Relaxed surfaces of Sr2Ge (Fm-3m)

Miller indices refer to the conventional cell with roughly a = 7.6 Å. A slab's termination, or an adsorbate's site, needn't be the most stable one. Unless it was free, the lattice is the bulk crystal's, which may come from another functional.

A (111) slab (4 Ge and 8 Sr atoms), relaxed in r2SCAN:
12
Lattice="5.4067 0 0 -2.7034 4.6824 0 0 0 30.851" pbc="T T F"
Sr 2.703 1.561 7.675
Ge 0 0 8.79
Sr 0 3.122 9.91
Sr 0 0 12.112
Ge 0 3.122 13.22
Sr 2.703 1.561 14.323
Sr 0 3.122 16.528
Ge 2.703 1.561 17.631
Sr 0 0 18.739
Sr 2.703 1.561 20.941
Ge 0 0 22.061
Sr 0 3.122 23.176

A (331) slab (9 Ge and 18 Sr atoms), relaxed in r2SCAN:
27
Lattice="5.4067 0 0 2.7034 11.7837 0 0 0 30.3105" pbc="T T F"
Sr 2.703 2.106 7.745
Ge 5.407 0.236 8.28
Sr 5.407 10.28 8.511
Sr 5.407 6.068 9.432
Ge 2.703 4.37 9.989
Sr 5.407 2.484 10.47
Sr 2.703 10.563 11.172
Ge 5.407 8.67 11.476
Sr 2.703 6.838 12.025
Sr 2.703 3.118 13.036
Ge 5.407 1.245 13.495
Sr 5.407 11.176 13.811
Sr 5.407 7.429 14.642
Ge 2.703 5.582 15.155
Sr 5.407 3.735 15.669
Sr 2.703 11.771 16.5
Ge 5.407 9.918 16.815
Sr 2.703 8.046 17.274
Sr 2.703 4.326 18.286
Ge 5.407 2.494 18.835
Sr 2.703 0.601 19.139
Sr 5.407 8.679 19.84
Ge 2.703 6.794 20.321
Sr 5.407 5.095 20.879
Sr 5.407 0.884 21.799
Ge 5.407 10.927 22.031
Sr 2.703 9.058 22.565

A (110) slab (12 Ge and 24 Sr atoms), relaxed in r2SCAN:
36
Lattice="5.4067 0 0 0 15.2925 0 0 0 31.6202" pbc="T T F"
Sr 2.703 5.77 7.789
Sr 2.703 9.523 7.789
Ge 0 7.646 7.915
Sr 0 2.115 10.343
Sr 0 13.178 10.343
Ge 2.703 3.879 10.466
Sr 0 5.807 10.499
Sr 0 9.486 10.499
Ge 2.703 11.414 10.466
Ge 0 0 12.944
Sr 2.703 1.912 13.051
Sr 2.703 13.38 13.051
Sr 2.703 5.741 13.156
Ge 0 7.646 13.209
Sr 2.703 9.551 13.156
Sr 0 1.902 15.81
Ge 2.703 3.754 15.81
Sr 0 5.712 15.81
Sr 0 9.58 15.81
Ge 2.703 11.539 15.81
Sr 0 13.39 15.81
Ge 0 7.646 18.411
Sr 2.703 5.741 18.465
Sr 2.703 9.551 18.465
Sr 2.703 1.912 18.569
Sr 2.703 13.38 18.569
Ge 0 0 18.676
Sr 0 5.807 21.121
Sr 0 9.486 21.121
Ge 2.703 3.879 21.154
Ge 2.703 11.414 21.154
Sr 0 2.115 21.277
Sr 0 13.178 21.277
Ge 0 7.646 23.705
Sr 2.703 5.77 23.831
Sr 2.703 9.523 23.831
